Relaxed structures from a DFT study of interstitial O near the interface of SiO2 on Si3N4

They can include metastable forms and reference structures, such as a clean host or a free molecule. Learned potentials proposed many of the starting structures, and made any amorphous part.

A periodic cell (H22N162O151Si194, charge -2), relaxed in HSE06:
529
Lattice="11.3 11.3 0 -11.3 11.3 0 0.0291 0.0511 25.4063" pbc="T T T"
O -4.991 10.145 0.143
O 6.306 10.155 0.143
Si 6.867 8.633 0.241
Si -4.429 8.625 0.252
Si -8.079 9.729 0.308
Si 3.217 9.736 0.312
O -0.801 10.589 0.326
O 10.49 10.595 0.334
O -2.299 5.912 0.368
N 1.794 6.478 0.352
N -0.58 7.87 0.441
O -2.283 17.204 0.356
N 1.798 17.781 0.356
N -0.58 19.175 0.432
Si -1.673 2.256 0.709
Si -1.659 13.562 0.695
O 5.001 5.931 0.789
N -7.102 8.371 0.821
N 4.196 8.376 0.812
O 4.999 17.224 0.804
O -0.223 2.953 0.948
N 1.679 9.273 0.882
O -0.21 14.257 0.945
N 1.68 20.572 0.876
Si 1.148 2.031 1.072
N -7.516 11.147 1.081
N 3.781 11.151 1.093
Si 1.159 13.332 1.061
Si -5.168 16.107 1.082
Si 6.13 16.1 1.099
N -3.003 3.102 1.311
Si 3.482 3.837 1.325
Si -5.787 10.915 1.284
Si 5.512 10.918 1.29
N -2.991 14.407 1.29
Si 3.483 15.141 1.337
Si -1.29 6.618 1.419
Si -1.286 17.923 1.41
N -5.024 12.344 1.61
N 6.27 12.344 1.633
O -8.742 13.849 1.674
O 2.561 13.849 1.678
N -6.206 14.821 1.717
N 5.091 14.818 1.736
N -4.667 7.968 1.838
N 6.63 7.97 1.824
N -2.03 12.181 1.822
N 9.261 12.177 1.845
Si -0.675 11.136 1.884
Si 10.62 11.134 1.895
N -0.096 5.509 2.007
Si 1.523 6.138 1.973
N -0.09 16.819 2.005
Si 1.53 17.445 1.979
Si -3.52 12.908 2.071
Si 7.775 12.905 2.098
N 0.67 0.892 2.225
N 0.685 12.188 2.209
N 2.715 4.968 2.33
N 2.716 16.269 2.345
N -4.187 5.286 2.442
Si -6.261 8.424 2.385
Si 5.037 8.422 2.376
N -4.182 16.592 2.424
Si 1.308 9.198 2.58
Si 1.31 20.502 2.576
Si -5.777 13.462 2.714
Si 5.52 13.462 2.737
Si -3.263 3.899 2.826
N -6.092 10.065 2.798
N 5.209 10.061 2.801
Si -3.258 15.204 2.803
N -2.147 7.104 2.907
N -0.313 9.78 2.852
Si -7.544 11.029 2.879
Si 3.76 11.026 2.89
N -2.145 18.42 2.89
N -0.314 21.073 2.852
Si -3.901 6.925 2.965
H -1.025 9.066 2.958
Si -3.899 18.232 2.953
H -1.025 20.358 2.95
N 1.471 7.548 3.078
N 1.485 18.852 3.083
N -4.221 13.855 3.402
N 7.073 13.852 3.43
Si -0.318 4.614 3.463
H 3.628 6.889 3.471
N -8.918 10.197 3.501
N 2.389 10.187 3.512
Si -0.314 15.929 3.46
H 3.619 18.212 3.483
N -6.991 12.574 3.61
N 4.309 12.569 3.641
N 0.88 3.424 3.733
N -1.806 3.843 3.75
N -6.884 7.491 3.696
N 4.409 7.491 3.683
N 0.879 14.727 3.74
N -1.802 15.158 3.735
Si 0.706 1.695 3.845
Si 2.384 4.239 3.842
Si 0.716 12.994 3.828
Si 2.382 15.543 3.858
H -1.571 1.871 4.138
H -1.557 13.193 4.125
N -0.827 12.571 4.435
N -0.829 1.285 4.483
Si -1.642 6.697 4.544
Si -1.638 18.034 4.531
N -0.132 5.987 4.643
N -4.468 7.369 4.587
N 6.828 7.393 4.569
N -0.134 17.307 4.639
N 2.424 5.668 4.717
Si 1.348 6.914 4.726
N 2.419 16.97 4.736
Si 1.352 18.226 4.734
N -9.328 12.444 4.89
N 1.965 12.439 4.9
N 3.441 3.527 4.973
N 3.429 14.825 5.001
N -2.86 5.537 5.123
Si -9.404 10.721 5.103
Si 1.903 10.713 5.104
Si -7.766 13.164 5.092
Si 3.526 13.162 5.118
N -2.859 16.871 5.098
Si -6.051 7.202 5.172
Si 5.247 7.209 5.157
H -3.837 13.748 5.177
H 7.403 13.757 5.254
Si -2.262 4.004 5.479
Si -2.26 15.34 5.456
N 0.338 10.402 5.667
N 0.333 21.721 5.681
N -2.028 7.755 5.849
Si -1.004 11.592 5.768
Si 10.3 11.627 5.837
N -2.031 19.097 5.836
Si 3.319 4.986 5.949
Si -3.51 6.833 5.932
N -3.191 13.999 5.933
Si -3.508 18.168 5.913
N 4.878 5.666 5.997
N 8.065 14.005 5.994
Si 3.308 16.291 5.972
N 4.872 16.957 6.026
N 1.862 7.69 6.206
N -8.204 10.133 6.199
N 3.076 10.137 6.24
H -5.71 10.688 6.224
N 1.864 18.999 6.216
N -2.355 10.651 6.251
N 8.931 10.693 6.307
H -0.413 4.947 6.38
H 5.553 10.671 6.441
H -0.483 16.361 6.401
N 5.068 8.276 6.546
N -6.225 8.273 6.554
N -7.081 12.823 6.634
N -1.105 4.265 6.66
N 4.175 12.831 6.692
N -1.138 15.638 6.667
Si -7.935 8.531 6.802
Si 3.359 8.512 6.798
Si -1.994 9.063 6.89
Si -6.947 11.11 6.88
Si -1.987 20.391 6.911
Si 4.278 11.127 6.983
N 2.288 5.151 7.348
N -0.565 12.14 7.303
N -0.544 0.835 7.377
N -4.298 6.544 7.4
Si 0.354 10.627 7.378
N 2.277 16.468 7.374
Si -5.487 16.565 7.406
Si 5.796 16.558 7.444
N -4.291 17.861 7.379
Si 0.378 21.931 7.397
Si -3.81 13.773 7.515
Si 7.49 13.774 7.6
N -5.2 14.844 7.579
Si 1.839 6.767 7.732
N -3.593 9.147 7.724
N 7.705 9.157 7.748
Si -3.295 10.882 7.721
N 6.07 14.831 7.673
Si 8.006 10.894 7.798
N -4.468 12.144 7.836
Si 1.832 18.096 7.75
Si -4.968 8.13 7.855
Si 6.334 8.136 7.851
N -0.535 9.267 7.94
N 6.8 12.159 7.948
N -0.52 20.567 7.948
Si -6.583 13.841 8.038
N -9.639 11.476 8.137
N 1.624 11.497 8.147
Si 4.675 13.844 8.106
N 0.633 3.113 8.25
Si -1.005 3.732 8.25
N 3.171 7.671 8.315
N 0.58 14.452 8.265
Si -1.049 15.098 8.252
N 3.182 18.98 8.316
Si 0.526 12.788 8.408
Si 0.569 1.452 8.512
N -2.348 2.679 8.541
N -2.365 14.008 8.491
Si 1.996 4.026 8.612
N -6.994 10.771 8.577
Si 1.947 15.365 8.634
N 4.198 10.84 8.703
N 4.93 5.531 8.822
N -7.964 14.398 8.845
N 0.586 6.925 8.917
N 3.252 14.383 8.884
N 4.902 16.832 8.854
N 0.589 18.258 8.941
N 8.896 11.143 9.236
N -2.415 11.158 9.17
Si -5.608 11.644 9.161
Si 5.651 11.662 9.249
Si 0.241 8.572 9.288
Si 0.28 19.925 9.316
Si 4.306 6.987 9.427
N 5.607 8.133 9.448
Si -8.62 10.947 9.4
Si 2.581 10.954 9.44
Si 4.304 18.311 9.443
N -5.666 8.127 9.464
N -1.06 4.835 9.565
Si -1.897 12.755 9.573
N -6.101 13.16 9.609
H -6.062 16.226 9.572
N -1.082 16.16 9.593
H 5.268 16.273 9.615
Si 9.43 12.748 9.682
N 5.069 13.148 9.721
N 1.681 9.529 9.864
N 1.737 20.828 9.854
N -0.218 12.562 9.963
N -0.181 1.322 10.066
N 1.742 4.821 10.126
H -1.954 16.193 10.098
H -1.842 4.685 10.185
Si 0.27 5.7 10.181
N 1.687 16.136 10.159
Si 0.234 17.064 10.203
N -4.822 10.639 10.264
N 6.433 10.615 10.291
Si -7.643 13.53 10.368
Si 3.537 13.593 10.423
N -8.639 12.188 10.545
Si -3.247 11.168 10.659
Si 8.009 11.164 10.694
N 2.391 12.277 10.675
Si -5.419 9.138 10.833
Si 5.817 9.117 10.838
N -0.405 8.635 10.871
N -0.381 20.033 10.891
N 3.869 6.465 11.01
H -2.506 6.984 11.022
N -2.865 12.868 10.963
N 8.334 12.852 10.992
N 3.854 17.793 11.028
H -2.489 18.405 11.001
Si 2.957 4.963 11.319
Si 2.897 16.341 11.348
Si 0.633 12.137 11.366
Si 1.155 9.172 11.459
Si 1.183 20.614 11.469
Si 0.581 1.085 11.63
N -7.528 14.767 11.635
Si -1.329 7.481 11.744
N 3.617 14.786 11.71
N -0.128 6.203 11.814
N -0.143 17.595 11.83
Si -1.324 18.9 11.753
O -4.227 8.742 11.9
O 6.955 8.697 11.943
N 4.401 9.141 11.89
N -6.802 9.164 11.903
N -2.581 10.751 12.213
Si 3.739 7.588 12.299
Si -7.547 7.653 12.305
N 0.897 10.643 12.261
N -10.341 10.747 12.288
N 8.566 10.738 12.264
N 2.013 7.972 12.397
N 2.045 19.358 12.384
Si -2.226 12.462 12.473
O 1.421 2.082 12.6
Si 8.892 12.462 12.57
N -0.523 12.883 12.586
N -0.813 1.52 12.69
O 2.255 5.383 12.741
O 2.202 16.752 12.769
Si 1.148 6.549 12.918
Si 1.147 17.981 12.917
Si -3.846 9.93 12.985
Si 7.319 9.913 13.005
N 5.964 11.025 13.038
N -5.185 11.055 13.016
O -5.692 16.003 12.956
O 5.579 15.996 12.956
Si -6.803 14.803 13.241
N -1.695 8.122 13.289
Si 4.516 10.185 13.31
Si -6.677 10.252 13.293
Si 4.451 14.839 13.262
N -1.72 19.501 13.31
H -1.123 8.937 13.481
O 3.179 11.07 13.529
O -7.979 11.154 13.516
H -1.203 20.357 13.49
O -5.895 13.53 13.615
O 5.196 13.473 13.615
N -6.65 7.041 13.74
N 4.642 7.017 13.739
O -3.255 12.937 13.656
O 7.809 12.96 13.694
Si 1.622 10.701 13.798
Si -9.57 10.886 13.794
Si -5.31 5.942 13.91
O -3.859 6.729 13.883
Si -4.789 12.438 13.943
Si -5.296 17.234 13.912
O -3.851 18.031 13.891
Si 0.249 2.02 13.951
Si 6.329 12.408 13.976
Si 0.092 13.167 14.129
O 1.166 14.36 14.186
O 0.809 6.826 14.494
Si -2.89 7.917 14.495
O 0.83 18.264 14.494
Si -2.92 19.249 14.502
O 0.93 3.394 14.598
O 3.549 3.722 14.583
N -3.709 9.428 14.632
N 7.477 9.412 14.65
O 0.871 11.838 14.631
O 3.54 15.1 14.626
O 1.415 9.38 14.669
O -10.298 11.991 14.672
O 1.569 20.821 14.666
N -6.421 9.537 14.873
N 4.758 9.498 14.898
O -1.033 2.076 15.093
Si -6.779 7.921 15.224
Si 4.468 7.865 15.228
O -1.06 13.467 15.201
O -5.098 16.456 15.336
O 6.184 16.453 15.325
Si 1.481 7.97 15.441
Si 2.205 14.602 15.415
Si 1.544 19.417 15.416
Si 2.225 3.404 15.523
O -4.875 11.816 15.456
O 6.234 11.786 15.487
Si 6.193 10.146 15.627
Si -4.998 10.18 15.609
O 2.998 7.576 15.802
O 3.049 18.963 15.809
O -2.179 7.746 15.935
O -2.215 19.081 15.948
O 2.4 13.184 16.238
O -5.665 7.397 16.318
O 5.574 7.376 16.336
O -8.852 13.277 16.333
O 1.475 15.663 16.45
Si -1.006 2.012 16.66
O 1.74 4.53 16.669
Si -4.956 5.975 16.701
Si -4.989 17.27 16.717
O -0.744 5.832 16.84
Si -1.073 13.296 16.798
O -0.832 17.114 16.83
O 0.812 8.228 16.885
O 0.829 19.592 16.853
O 8.795 12.942 17.136
Si -1.979 6.786 17.216
O 6.101 9.918 17.243
O -5.136 9.964 17.23
O -2.553 12.832 17.171
Si -2.027 18.122 17.226
O 0.075 0.974 17.286
O -3.457 6.093 17.311
O 0.083 12.29 17.288
O -3.503 17.436 17.349
O -0.599 3.383 17.407
Si 0.284 4.707 17.41
Si -9.626 12.24 17.361
Si 1.688 12.203 17.368
Si 0.166 15.979 17.39
O -9.318 10.611 17.486
O 1.956 10.579 17.481
O -0.771 14.683 17.528
O -5.828 16.415 17.759
O 5.499 16.446 17.761
Si 1.215 9.246 18.089
Si 1.226 20.593 18.074
O -6.61 14.077 18.403
O 4.688 14.119 18.383
Si 8.017 13.098 18.51
O -1.659 7.527 18.643
Si -5.463 10.761 18.607
Si 5.855 10.779 18.596
O 6.894 11.978 18.628
Si -3.328 13.078 18.553
O -4.022 14.54 18.607
O 7.282 14.543 18.625
O -1.648 18.837 18.646
O -0.204 9.698 18.735
O -4.454 11.984 18.721
O 2.279 12.872 18.724
Si -5.499 15.198 18.747
Si 5.822 15.222 18.744
O -0.197 21.014 18.738
O -6.91 11.456 18.776
O 4.412 11.491 18.765
O -9.049 12.847 18.769
O 0.563 16.392 18.887
O 0.495 5.119 18.954
Si -7.488 12.93 19.14
Si 3.84 12.96 19.126
O 2.091 8.403 19.195
O 2.093 19.719 19.176
Si -1.325 8.844 19.536
Si -1.313 20.164 19.536
O -2.249 12.792 19.716
O 9.054 12.796 19.708
O -2.733 9.586 19.785
O 8.569 9.589 19.783
O -5.26 9.824 19.925
O 6.044 9.863 19.929
O 3.839 6.574 20.218
O -5.557 15.922 20.186
O 5.741 15.936 20.187
O 3.834 17.882 20.203
Si 0.718 4.984 20.528
Si 2.503 7.476 20.48
Si 0.727 16.28 20.483
Si 2.497 18.788 20.453
O 1.82 3.82 20.742
O -7.389 13.408 20.685
O 3.917 13.425 20.671
O 1.829 15.12 20.715
Si -3.933 9.84 20.855
Si 7.373 9.854 20.854
O 1.309 17.748 20.897
O 1.323 6.447 20.95
O -0.7 8.743 21.048
Si 4.835 5.611 21.082
Si 4.831 16.929 21.075
O -0.695 20.055 21.05
Si -2.336 12.284 21.246
Si 8.97 12.296 21.234
O -0.653 4.569 21.345
O -0.651 15.851 21.283
Si 3.119 3.244 21.509
O -3.64 11.322 21.502
O 7.667 11.333 21.5
Si 3.124 14.558 21.499
O -1.07 11.356 21.621
O 10.236 11.368 21.619
O 2.876 8.467 21.722
O 2.862 19.758 21.713
O -2.339 2.408 22.036
O 3.982 4.544 21.959
O -5.521 6.545 21.985
O 5.79 6.53 21.985
O -4.034 8.709 22.014
O 7.258 8.716 22.004
O -2.335 13.702 22.035
O 3.976 15.861 21.953
Si -0.469 9.948 22.136
Si -0.464 21.263 22.136
O -10.187 10.264 22.379
O 1.107 10.259 22.371
Si -1.268 3.55 22.48
Si -1.262 14.856 22.45
O -8.649 13.769 22.824
O 2.654 13.777 22.809
Si -4.495 7.402 22.879
Si 6.805 7.409 22.871
O -0.027 2.682 23.021
Si -9.118 9.203 22.963
Si 2.182 9.209 22.967
O -0.017 13.999 22.998
O -3.222 6.475 23.281
O -3.214 17.797 23.28
O -1.171 9.451 23.501
O -1.167 20.766 23.501
Si 1.398 2.942 23.692
O -1.991 4.314 23.715
Si 1.405 14.254 23.681
O -1.982 15.636 23.677
O 1.443 4.621 23.767
O 1.274 8.151 23.801
O 1.452 15.93 23.759
O 1.275 19.442 23.795
O 3.67 6.552 24.014
O 3.679 17.848 24.022
O -8.081 9.817 24.061
O 3.211 9.836 24.066
Si -2.978 5.362 24.448
N -5.186 7.784 24.402
N 6.107 7.796 24.39
Si -2.968 16.672 24.433
Si 2.536 5.508 24.588
Si 2.541 16.811 24.594
H -1.749 13.135 24.727
H 9.526 13.122 24.746
O 1.496 1.889 24.92
O 1.503 13.198 24.906
O -4.385 4.765 25.034
O -4.376 16.073 25.019
Si -6.591 7.167 25.148
Si 4.704 7.173 25.136
Si -1.34 9.267 25.093
Si -1.342 20.575 25.091
O 3.358 4.244 25.183
O 3.353 15.543 25.194
O 8.44 8.889 25.349
Si 1.075 7.996 25.392
O -2.858 8.885 25.359
Si 1.076 19.296 25.387
